Relaxed structures: P42/nmc Zn3P2(100) on P42/mnm SnO2(100)

1 cell of Zn3P2(100) on 6 of SnO2(100), with [010] along [01-2]; the film is strained by +2.9% and −1.8% in the plane and −0.4% along its normal. The learned potential PET-MAD placed the film on the substrate, for up to three pairs of terminations. DFT then relaxed up to 6 Å on each side of the interface, with the rest of the substrate held and the rest of the film rigid, and the same atoms of each slab alone.

The interface (96 O, 48 P, 48 Sn and 72 Zn atoms), relaxed in r2SCAN+rVV10:
264
Lattice="6.4097 4.7519 0 -6.4097 9.5039 0 0 0 56" pbc="T T F"
O -0.001 1.725 6.738
O -3.206 6.477 6.738
O -0.001 6.477 6.738
O 3.204 6.477 6.738
O -3.206 11.229 6.738
O -0.001 11.229 6.738
Sn 1.601 2.321 7.772
Sn -1.603 7.073 7.772
Sn 1.601 7.073 7.772
Sn 4.806 7.073 7.772
Sn -1.603 11.825 7.772
Sn 1.601 11.825 7.772
O 0 3.425 8.631
O 3.205 3.425 8.631
O -3.205 8.177 8.631
O 0 8.177 8.631
O 3.205 8.177 8.631
O 0 12.929 8.631
O -1.604 5.725 9.289
O 1.601 5.725 9.289
O 4.806 5.725 9.289
O -4.809 10.477 9.289
O -1.604 10.477 9.289
O 1.601 10.477 9.289
Sn -0.001 0.005 10.174
Sn -3.206 4.757 10.174
Sn -0.001 4.757 10.174
Sn 3.203 4.757 10.174
Sn -3.206 9.509 10.174
Sn -0.001 9.509 10.174
O -1.604 3.822 11.081
O 1.601 3.822 11.081
O 4.806 3.822 11.081
O -4.809 8.574 11.081
O -1.604 8.574 11.081
O 1.601 8.574 11.081
O 0 1.451 11.633
O -3.205 6.203 11.633
O 0 6.203 11.633
O 3.205 6.203 11.633
O -3.205 10.955 11.633
O 0 10.955 11.633
Sn -1.602 2.376 12.546
Sn 1.602 2.376 12.546
Sn -4.807 7.128 12.546
Sn -1.602 7.128 12.546
Sn 1.602 7.128 12.546
Sn -1.602 11.88 12.546
O 0 3.3 13.469
O 3.205 3.3 13.469
O -3.205 8.052 13.469
O 0 8.052 13.469
O 3.205 8.052 13.469
O 0 12.803 13.469
O -1.602 5.676 13.998
O 1.602 5.676 13.998
O 4.807 5.676 13.998
O -4.807 10.427 13.998
O -1.602 10.427 13.998
O 1.602 10.427 13.998
Sn 0 0 14.922
Sn -3.205 4.752 14.922
Sn 0 4.752 14.922
Sn 3.205 4.752 14.922
Sn -3.205 9.504 14.922
Sn 0 9.504 14.922
O -1.602 3.828 15.845
O 1.602 3.828 15.845
O 4.807 3.828 15.845
O -4.807 8.58 15.845
O -1.602 8.58 15.845
O 1.602 8.58 15.845
O 0 1.452 16.374
O -3.205 6.204 16.374
O 0 6.204 16.374
O 3.205 6.204 16.374
O -3.205 10.956 16.374
O 0 10.956 16.374
Sn -1.602 2.376 17.298
Sn 1.602 2.376 17.298
Sn -4.807 7.128 17.298
Sn -1.602 7.128 17.298
Sn 1.602 7.128 17.298
Sn -1.602 11.88 17.298
O 0 3.3 18.221
O 3.205 3.3 18.221
O -3.205 8.052 18.221
O 0 8.052 18.221
O 3.205 8.052 18.221
O 0 12.803 18.221
O -1.602 5.676 18.75
O 1.602 5.676 18.75
O 4.807 5.676 18.75
O -4.807 10.427 18.75
O -1.602 10.427 18.75
O 1.602 10.427 18.75
Sn 0 0 19.674
Sn -3.205 4.752 19.674
Sn 0 4.752 19.674
Sn 3.205 4.752 19.674
Sn -3.205 9.504 19.674
Sn 0 9.504 19.674
O -1.603 3.841 20.612
O 1.588 3.813 20.576
O 4.82 3.819 20.581
O -4.807 8.593 20.607
O -1.593 8.569 20.578
O 1.596 8.565 20.559
O -0.017 1.442 21.139
O -0.031 6.202 21.122
O 3.215 6.191 21.134
O -3.171 10.934 21.126
O -3.234 6.183 21.188
O 0.035 10.93 21.212
Sn 1.599 2.312 22.031
Sn -1.614 7.136 22.036
Sn 1.588 7.111 21.969
Sn -1.583 2.404 22.069
Sn -4.797 7.22 22.123
Sn -1.588 11.906 22.061
O 3.148 3.356 22.808
O 3.151 8.095 22.877
O 0.054 3.337 22.996
O -3.128 8.125 22.963
O 0.02 8.08 22.95
O -0.008 12.869 23.012
O 1.517 5.809 23.534
O 4.74 5.78 23.535
O -1.58 5.775 23.607
O -4.737 10.459 23.565
O -1.608 10.535 23.61
O 1.656 10.481 23.628
Sn 3.13 4.767 24.212
Sn -3.122 4.676 24.342
Sn 0.02 9.522 24.327
Sn -0.016 4.715 24.553
Sn 6.369 4.756 24.62
Sn -3.21 9.493 24.554
O 4.526 3.728 25.112
O -1.637 3.582 25.172
O -4.601 8.193 25.208
O -1.403 8.878 25.55
O 1.709 4.321 25.607
O 1.762 8.833 25.625
Zn -2.257 12.209 26.655
P -0.81 5.783 26.979
Zn 0.248 0.888 27.067
Zn -4.559 7.891 27.078
P 2.237 7.967 27.086
P -3.781 10.598 27.078
Zn -1.867 3.586 27.209
Zn -0.939 8.059 27.237
Zn 1.527 5.673 27.265
P -0.385 12.846 27.715
Zn 1.574 2.665 28.79
P -0.728 2.34 28.895
P -3.841 6.853 29
Zn 1.765 9.295 28.984
P 2.593 4.688 29.118
Zn 4.875 4.885 29.052
Zn -3.024 9.682 29.109
Zn -1.679 6.123 29.174
P -0.748 9.232 29.195
Zn -0.107 11.456 29.5
Zn -1.563 3.46 30.831
Zn 1.709 5.964 30.825
Zn -4.514 7.937 31.006
Zn -0.154 8.154 31.133
P 2.494 8.203 31.077
P -3.989 10.509 31.075
P -0.625 5.701 31.17
P -0.739 12.901 31.234
Zn 3.29 3.246 31.254
Zn 0.133 0.833 31.428
P -0.779 2.226 33.086
Zn 0.178 4.354 33.088
P 2.475 4.545 33.082
Zn -1.672 6.663 33.083
Zn 3.337 6.721 33.087
P -3.979 6.975 33.079
P -0.725 9.285 33.085
Zn 1.945 9.386 33.081
Zn -3.03 9.61 33.081
Zn -0.247 11.627 33.086
Zn 0.098 0.872 34.806
Zn 3.344 3.186 34.801
P -0.72 5.733 35.056
Zn -4.612 7.941 35.09
P 2.453 8.092 35.052
Zn -0.069 8.255 35.056
P -3.956 10.462 35.087
P -0.721 12.864 35.093
Zn 1.633 5.828 35.346
Zn -1.617 3.515 35.351
P -0.748 2.145 37.062
Zn 1.551 2.337 37.059
P 2.507 4.465 37.061
Zn 4.802 4.72 37.063
Zn -1.645 6.586 37.064
P -3.949 6.911 37.059
P -0.695 9.223 37.067
Zn 1.976 9.325 37.065
Zn -3 9.54 37.062
Zn -0.222 11.568 37.066
Zn -1.613 3.509 38.778
Zn 1.635 5.824 38.779
Zn -4.611 7.942 39.029
P -3.959 10.462 39.035
P -0.72 12.865 39.038
P -0.718 5.731 39.071
P 2.456 8.087 39.072
Zn -0.066 8.252 39.076
Zn 0.098 0.874 39.325
Zn 3.347 3.179 39.331
P -0.779 2.226 41.046
Zn 0.178 4.354 41.049
P 2.475 4.545 41.042
Zn -1.672 6.663 41.043
Zn 3.337 6.721 41.048
P -3.979 6.975 41.039
P -0.725 9.285 41.045
Zn 1.945 9.386 41.041
Zn -3.03 9.61 41.041
Zn -0.247 11.627 41.046
Zn 0.098 0.872 42.767
Zn 3.344 3.186 42.761
P -0.72 5.733 43.016
P 2.453 8.092 43.013
Zn -0.069 8.255 43.016
P -3.956 10.462 43.047
Zn -4.612 7.941 43.051
P -0.721 12.864 43.053
Zn -1.617 3.515 43.311
Zn 1.633 5.828 43.306
P -0.667 2.141 44.958
Zn 1.607 2.418 44.973
P 2.531 4.533 45.015
Zn 4.824 4.758 45.008
Zn -1.69 6.43 45.033
P -0.689 9.208 45.048
Zn 1.969 9.344 44.975
Zn -2.998 9.519 44.981
Zn -0.218 11.546 44.996
P -3.97 6.939 45.053
Zn -1.435 3.216 46.88
Zn 1.661 5.612 46.929
P 2.55 7.997 46.895
P -4.064 10.492 46.949
Zn 0.085 8.136 46.985
P -0.774 12.779 47.022
P -0.758 5.666 47.057
Zn -4.528 7.929 47.091
Zn 3.339 3.149 47.591
Zn 0.105 0.633 47.702
Zn -2.403 9.727 48.221
Zn 2.336 9.7 48.334
Zn 0.003 11.165 48.54
Zn -1.924 6.987 48.578
Zn 0.257 4.11 48.717
Zn 3.451 6.488 48.683
P -0.801 2.162 49.12
P 2.412 4.545 49.152
P -0.552 8.96 49.189
P -4.149 7 49.273

The strained slab of P42/nmc Zn3P2(100) alone (48 P and 72 Zn atoms), relaxed in r2SCAN+rVV10:
120
Lattice="6.4097 4.7519 0 -6.4097 9.5039 0 0 0 35.84" pbc="T T F"
P -0.613 5.831 6.733
P 2.346 8.002 6.787
P -4.079 10.444 6.816
P -0.632 13.078 6.859
Zn -0.008 8.118 7
Zn 0.047 1.039 7.13
Zn -4.699 8.15 7.136
Zn 3.674 2.756 7.178
Zn -1.899 3.947 7.224
Zn 1.592 5.904 7.457
Zn -1.545 6.443 8.781
P -3.881 6.849 8.835
Zn 2.004 9.22 8.774
P -0.789 9.425 8.758
P -0.879 2.365 8.857
P 2.573 4.402 8.902
Zn -3.097 9.559 8.914
Zn -0.149 11.684 8.894
Zn 1.455 2.359 8.997
Zn 4.84 4.844 8.984
Zn -1.69 3.706 10.639
Zn 1.681 5.837 10.648
Zn -4.573 7.9 10.809
Zn -0.132 8.45 10.788
P -0.678 5.841 10.907
P 2.402 8.13 10.913
P -4.006 10.486 10.89
P -0.707 12.9 10.885
Zn 3.337 3.199 11.145
Zn 0.082 0.861 11.236
P -0.789 2.267 12.871
Zn 0.168 4.394 12.874
P 2.465 4.585 12.868
Zn -1.682 6.704 12.868
Zn 3.327 6.762 12.873
P -3.989 7.015 12.864
P -0.735 9.325 12.87
Zn 1.935 9.427 12.866
Zn -3.04 9.65 12.867
Zn -0.257 11.668 12.871
Zn 0.088 0.912 14.592
Zn 3.334 3.226 14.586
P -0.73 5.773 14.842
P 2.443 8.132 14.838
Zn -0.079 8.295 14.841
Zn -4.622 7.981 14.876
P -3.966 10.502 14.872
P -0.731 12.904 14.878
Zn -1.627 3.555 15.136
Zn 1.624 5.869 15.132
P -0.758 2.185 16.847
Zn 1.541 2.377 16.845
P 2.497 4.505 16.846
Zn 4.792 4.76 16.848
Zn -1.655 6.626 16.85
P -3.959 6.951 16.845
Zn 1.966 9.365 16.85
Zn -3.01 9.58 16.847
P -0.705 9.263 16.852
Zn -0.232 11.608 16.851
Zn -1.623 3.549 18.563
Zn 1.625 5.864 18.564
Zn -4.62 7.982 18.814
P -3.969 10.502 18.82
P -0.73 12.905 18.824
P -0.728 5.771 18.857
P 2.446 8.127 18.858
Zn -0.076 8.292 18.861
Zn 0.087 0.914 19.11
Zn 3.337 3.219 19.116
P -0.789 2.267 20.832
Zn 0.168 4.394 20.834
P 2.465 4.585 20.828
Zn -1.682 6.704 20.829
Zn 3.327 6.762 20.833
P -3.989 7.015 20.824
P -0.735 9.325 20.831
Zn 1.935 9.427 20.826
Zn -3.04 9.65 20.827
Zn -0.257 11.668 20.831
Zn 3.334 3.226 22.547
Zn 0.088 0.912 22.552
P -0.73 5.773 22.802
Zn -4.622 7.981 22.836
P 2.443 8.132 22.798
Zn -0.079 8.295 22.802
P -3.966 10.502 22.832
P -0.731 12.904 22.839
Zn -1.627 3.555 23.097
Zn 1.624 5.869 23.092
P -0.677 2.181 24.744
Zn 1.597 2.459 24.759
P 2.521 4.573 24.8
Zn 4.814 4.798 24.793
Zn -1.7 6.471 24.818
P -3.98 6.979 24.838
P -0.699 9.248 24.834
Zn 1.959 9.385 24.761
Zn -3.008 9.559 24.766
Zn -0.228 11.586 24.781
Zn -1.445 3.256 26.666
Zn 1.651 5.652 26.714
P 2.54 8.037 26.68
P -4.074 10.532 26.735
P -0.768 5.706 26.843
Zn 0.075 8.176 26.771
P -0.784 12.819 26.808
Zn -4.538 7.969 26.876
Zn 3.329 3.189 27.377
Zn 0.095 0.674 27.488
Zn -2.413 9.767 28.006
Zn 2.326 9.741 28.12
Zn -0.007 11.205 28.325
Zn -1.934 7.027 28.363
Zn 0.247 4.15 28.502
Zn 3.44 6.528 28.468
P -0.811 2.202 28.905
P 2.402 4.586 28.937
P -0.563 9 28.975
P -4.159 7.04 29.058

The interface (96 O, 48 P, 48 Sn and 72 Zn atoms), relaxed in r2SCAN+rVV10:
264
Lattice="6.4097 4.7519 0 -6.4097 9.5039 0 0 0 56" pbc="T T F"
O -0.001 1.725 6.901
O -3.206 6.477 6.901
O -0.001 6.477 6.901
O 3.204 6.477 6.901
O -3.206 11.229 6.901
O -0.001 11.229 6.901
Sn 1.601 2.321 7.935
Sn -1.603 7.073 7.935
Sn 1.601 7.073 7.935
Sn 4.806 7.073 7.935
Sn -1.603 11.825 7.935
Sn 1.601 11.825 7.935
O 0 3.425 8.795
O 3.205 3.425 8.795
O -3.205 8.177 8.795
O 0 8.177 8.795
O 3.205 8.177 8.795
O 0 12.929 8.795
O -1.604 5.725 9.453
O 1.601 5.725 9.453
O 4.806 5.725 9.453
O -4.809 10.477 9.453
O -1.604 10.477 9.453
O 1.601 10.477 9.453
Sn -0.001 0.005 10.337
Sn -3.206 4.757 10.337
Sn -0.001 4.757 10.337
Sn 3.203 4.757 10.337
Sn -3.206 9.509 10.337
Sn -0.001 9.509 10.337
O -1.604 3.822 11.245
O 1.601 3.822 11.245
O 4.806 3.822 11.245
O -4.809 8.574 11.245
O -1.604 8.574 11.245
O 1.601 8.574 11.245
O 0 1.451 11.796
O -3.205 6.203 11.796
O 0 6.203 11.796
O 3.205 6.203 11.796
O -3.205 10.955 11.796
O 0 10.955 11.796
Sn -1.602 2.376 12.709
Sn 1.602 2.376 12.709
Sn -4.807 7.128 12.709
Sn -1.602 7.128 12.709
Sn 1.602 7.128 12.709
Sn -1.602 11.88 12.709
O 0 3.3 13.633
O 3.205 3.3 13.633
O -3.205 8.052 13.633
O 0 8.052 13.633
O 3.205 8.052 13.633
O 0 12.803 13.633
O -1.602 5.676 14.161
O 1.602 5.676 14.161
O 4.807 5.676 14.161
O -4.807 10.427 14.161
O -1.602 10.427 14.161
O 1.602 10.427 14.161
Sn 0 0 15.085
Sn -3.205 4.752 15.085
Sn 0 4.752 15.085
Sn 3.205 4.752 15.085
Sn -3.205 9.504 15.085
Sn 0 9.504 15.085
O -1.602 3.828 16.009
O 1.602 3.828 16.009
O 4.807 3.828 16.009
O -4.807 8.58 16.009
O -1.602 8.58 16.009
O 1.602 8.58 16.009
O 0 1.452 16.538
O -3.205 6.204 16.538
O 0 6.204 16.538
O 3.205 6.204 16.538
O -3.205 10.956 16.538
O 0 10.956 16.538
Sn -1.602 2.376 17.461
Sn 1.602 2.376 17.461
Sn -4.807 7.128 17.461
Sn -1.602 7.128 17.461
Sn 1.602 7.128 17.461
Sn -1.602 11.88 17.461
O 0 3.3 18.385
O 3.205 3.3 18.385
O -3.205 8.052 18.385
O 0 8.052 18.385
O 3.205 8.052 18.385
O 0 12.803 18.385
O -1.602 5.676 18.913
O 1.602 5.676 18.913
O 4.807 5.676 18.913
O -4.807 10.427 18.913
O -1.602 10.427 18.913
O 1.602 10.427 18.913
Sn 0 0 19.837
Sn -3.205 4.752 19.837
Sn 0 4.752 19.837
Sn 3.205 4.752 19.837
Sn -3.205 9.504 19.837
Sn 0 9.504 19.837
O 4.799 3.817 20.737
O -1.603 3.831 20.77
O 1.609 3.844 20.757
O -4.799 8.571 20.751
O -1.617 8.578 20.754
O 1.603 8.567 20.759
O 0.021 1.447 21.32
O -3.219 6.189 21.299
O -0.003 6.213 21.259
O 3.23 6.17 21.34
O -0.029 10.928 21.299
O -3.237 10.961 21.303
Sn 1.613 2.439 22.238
Sn -1.616 7.105 22.183
Sn 1.606 7.077 22.217
Sn -1.654 11.886 22.189
Sn 1.609 11.868 22.183
Sn -1.591 2.404 22.262
O -0.014 12.791 22.997
O 0.03 3.343 23.127
O -0.028 8.039 23.071
O 3.155 8.076 23.133
O 3.215 3.352 23.219
O -3.176 8.065 23.168
O -1.583 5.688 23.644
O 4.928 5.683 23.701
O 1.51 10.444 23.664
O -1.651 10.51 23.734
O 1.483 5.698 23.751
O -4.756 10.527 23.752
Sn -6.309 9.415 24.386
Sn -0.041 9.463 24.422
Sn -3.192 4.808 24.627
Sn -0.094 4.693 24.683
Sn -3.21 9.495 24.725
Sn 3.199 4.883 24.752
O -1.627 3.47 25.276
O -4.829 8.345 25.318
O 1.417 8.409 25.529
O -1.448 8.912 25.726
O -1.227 13.29 25.655
O 1.323 3.97 25.958
P -0.852 5.876 27.034
P 1.97 7.976 27.043
Zn -2.075 3.222 27.113
Zn 1.725 5.651 27.114
Zn -3.207 5.802 27.063
P -3.904 10.566 27.063
Zn -5.04 8.496 27.309
P -0.917 13.123 27.283
Zn -0.894 8.085 27.428
Zn 1.179 2.848 27.635
Zn -1.846 11.118 27.806
Zn 4.346 5.203 28.503
P -0.832 2.422 28.922
P -4.119 6.895 28.928
Zn 1.399 9.137 28.98
Zn -0.245 4.938 29.067
P 2.208 4.589 29.19
Zn -3.441 9.294 29.233
P -1.033 9.411 29.288
Zn 0.061 11.549 29.597
Zn -0.112 0.869 30.822
Zn 3.102 3.062 30.806
Zn -1.815 3.267 31.004
P -0.974 5.838 31.046
Zn -3.237 6.246 31.029
P 2.253 8.271 30.973
P -4.25 10.488 31.048
P -1.046 12.992 31.005
Zn 1.78 5.952 31.101
Zn -0.384 8.095 31.176
Zn -3.279 9.236 32.739
Zn -0.117 11.674 32.74
P -0.933 2.283 32.996
P 2.237 4.632 32.999
Zn -0.282 4.804 32.989
P -4.174 7.015 33.032
Zn 1.584 9.246 33.036
P -0.938 9.411 33.033
Zn 1.42 2.368 33.285
Zn 4.58 4.814 33.292
Zn -1.862 3.136 35.002
P -0.913 5.77 35
Zn 1.764 5.87 35.007
Zn -3.22 6.082 35.004
Zn -0.427 8.111 35.002
P 2.243 8.212 35.006
Zn -5.07 8.391 35.009
P -4.113 10.519 35.007
Zn -1.82 10.776 35.009
P -0.958 12.952 35.003
Zn 1.42 2.369 36.728
Zn 4.584 4.807 36.722
P -0.936 2.284 37.008
P 2.238 4.633 37.014
Zn -0.28 4.804 37.011
P -4.172 7.012 36.977
Zn 1.587 9.242 36.977
P -0.935 9.405 36.973
Zn -3.275 9.231 37.272
Zn -0.116 11.669 37.267
Zn -0.034 0.905 38.98
Zn -1.892 3.205 38.983
Zn 3.125 3.273 38.984
P -0.943 5.834 38.98
Zn 1.74 5.929 38.987
Zn -3.247 6.16 38.985
Zn -0.458 8.173 38.986
P 2.212 8.274 38.988
P -4.144 10.6 38.983
P -0.989 13.033 38.982
Zn -3.279 9.236 40.699
Zn -0.117 11.674 40.7
Zn -0.282 4.804 40.95
P -0.933 2.283 40.956
P 2.237 4.632 40.959
P -4.174 7.015 40.992
Zn 1.584 9.246 40.997
P -0.938 9.411 40.993
Zn 1.42 2.368 41.246
Zn 4.58 4.814 41.252
Zn -1.862 3.136 42.962
P -0.913 5.77 42.96
Zn 1.764 5.87 42.967
Zn -3.22 6.082 42.964
Zn -0.427 8.111 42.962
P 2.243 8.212 42.966
Zn -5.07 8.391 42.97
P -4.113 10.519 42.967
Zn -1.82 10.776 42.969
P -0.958 12.952 42.963
Zn 1.425 2.397 44.616
Zn 4.559 4.829 44.683
P -0.899 2.299 44.938
P 2.194 4.629 44.946
P -4.233 6.939 44.91
P -0.883 9.41 44.902
Zn -0.346 4.862 45.014
Zn 1.639 9.097 45.047
Zn -3.187 9.052 45.195
Zn -0.182 11.709 45.154
Zn 0.051 0.915 46.784
Zn 3.054 3.178 46.794
Zn -1.843 3.179 46.905
Zn 1.65 5.877 46.914
P -1.084 13.132 46.913
P -1.036 5.956 46.971
Zn -3.362 6.33 47.027
Zn -0.497 8.31 47.031
P -4.019 10.382 46.979
P 2.286 8.126 47.085
Zn -0.102 11.637 48.359
Zn -0.21 4.616 48.638
Zn 4.255 5.239 48.609
Zn -2.978 8.807 48.624
Zn 1.466 2.228 48.663
P 2.139 4.446 48.912
Zn 1.518 9.424 48.861
P -0.821 2.316 48.964
P -0.831 9.53 49.006
P -4.308 6.963 49.056

The strained slab of P42/nmc Zn3P2(100) alone (48 P and 72 Zn atoms), relaxed in r2SCAN+rVV10:
120
Lattice="6.4097 4.7519 0 -6.4097 9.5039 0 0 0 35.84" pbc="T T F"
P -0.82 5.684 6.766
P 2.002 8.51 6.825
P -4.167 10.561 6.922
P -0.969 12.923 6.884
Zn -5.23 8.616 7.322
Zn -3.05 5.72 7.439
Zn -2.012 10.981 7.351
Zn 1.419 6.323 7.471
Zn -0.924 7.746 7.691
Zn 3.876 7.734 7.754
Zn 1.345 2.607 8.339
Zn 4.524 4.829 8.44
P 2.227 4.723 9
Zn -0.432 4.793 8.957
P -4.175 7.042 8.988
Zn 1.378 9.294 9.036
P -0.896 2.23 9.079
Zn -3.52 9.492 9.147
P -1.09 9.45 9.142
Zn -0.192 11.826 9.089
Zn 3.057 3.187 11.049
P -0.994 5.773 10.992
Zn -3.283 6.252 11.021
P 2.145 8.251 11.001
P -1.064 12.906 11.013
Zn -0.153 0.776 11.06
Zn -1.952 3.184 11.059
Zn 1.684 5.907 11.051
Zn -0.535 8.12 11.075
P -4.284 10.561 11.082
Zn -3.342 9.201 12.741
Zn -0.18 11.638 12.742
P -0.996 2.248 12.998
P 2.174 4.597 13.001
Zn -0.345 4.768 12.992
P -4.237 6.979 13.034
Zn 1.521 9.21 13.039
P -1.001 9.375 13.035
Zn 1.357 2.332 13.288
Zn 4.517 4.779 13.294
Zn -1.925 3.1 15.004
P -0.976 5.735 15.002
Zn 1.701 5.835 15.009
Zn -3.283 6.046 15.006
Zn -0.49 8.075 15.004
P 2.18 8.177 15.008
Zn -5.133 8.356 15.012
P -4.176 10.484 15.009
Zn -1.883 10.74 15.011
P -1.021 12.917 15.005
Zn 1.357 2.334 16.73
Zn 4.521 4.772 16.724
P -0.999 2.248 17.01
P 2.175 4.598 17.016
Zn -0.344 4.769 17.014
P -4.235 6.977 16.98
Zn 1.524 9.207 16.979
P -0.998 9.37 16.976
Zn -3.338 9.195 17.274
Zn -0.179 11.633 17.27
Zn -0.097 0.869 18.983
Zn -1.955 3.17 18.985
Zn 3.062 3.238 18.986
P -1.006 5.799 18.983
Zn 1.676 5.894 18.989
Zn -3.31 6.124 18.988
Zn -0.522 8.137 18.988
P 2.149 8.239 18.99
P -4.208 10.565 18.985
P -1.052 12.997 18.984
Zn -3.342 9.201 20.701
Zn -0.18 11.638 20.702
P -0.996 2.248 20.958
P 2.174 4.597 20.962
Zn -0.345 4.768 20.952
P -4.237 6.979 20.995
Zn 1.521 9.21 20.999
P -1.001 9.375 20.995
Zn 1.357 2.332 21.248
Zn 4.517 4.779 21.254
Zn -1.925 3.1 22.965
P -0.976 5.735 22.962
Zn 1.701 5.835 22.969
Zn -3.283 6.046 22.966
Zn -0.49 8.075 22.964
P 2.18 8.177 22.968
Zn -5.133 8.356 22.972
P -4.176 10.484 22.969
Zn -1.883 10.74 22.971
P -1.021 12.917 22.966
Zn 1.362 2.362 24.618
Zn 4.495 4.794 24.685
P -0.962 2.264 24.941
P 2.131 4.593 24.948
P -4.296 6.904 24.912
P -0.946 9.374 24.905
Zn -0.409 4.826 25.017
Zn 1.576 9.061 25.05
Zn -3.25 9.016 25.197
Zn -0.245 11.674 25.156
Zn -0.012 0.879 26.787
Zn 2.991 3.142 26.796
Zn -1.906 3.144 26.907
Zn 1.587 5.841 26.916
P -1.147 13.097 26.915
P -1.099 5.92 26.973
Zn -3.425 6.294 27.029
Zn -0.56 8.274 27.033
P -4.082 10.347 26.982
P 2.222 8.09 27.087
Zn -0.165 11.601 28.361
Zn -0.273 4.581 28.64
Zn 4.192 5.204 28.611
Zn -3.041 8.772 28.626
Zn 1.402 2.193 28.665
P 2.076 4.41 28.914
Zn 1.455 9.389 28.863
P -0.884 2.281 28.966
P -0.894 9.495 29.008
P -4.371 6.928 29.059
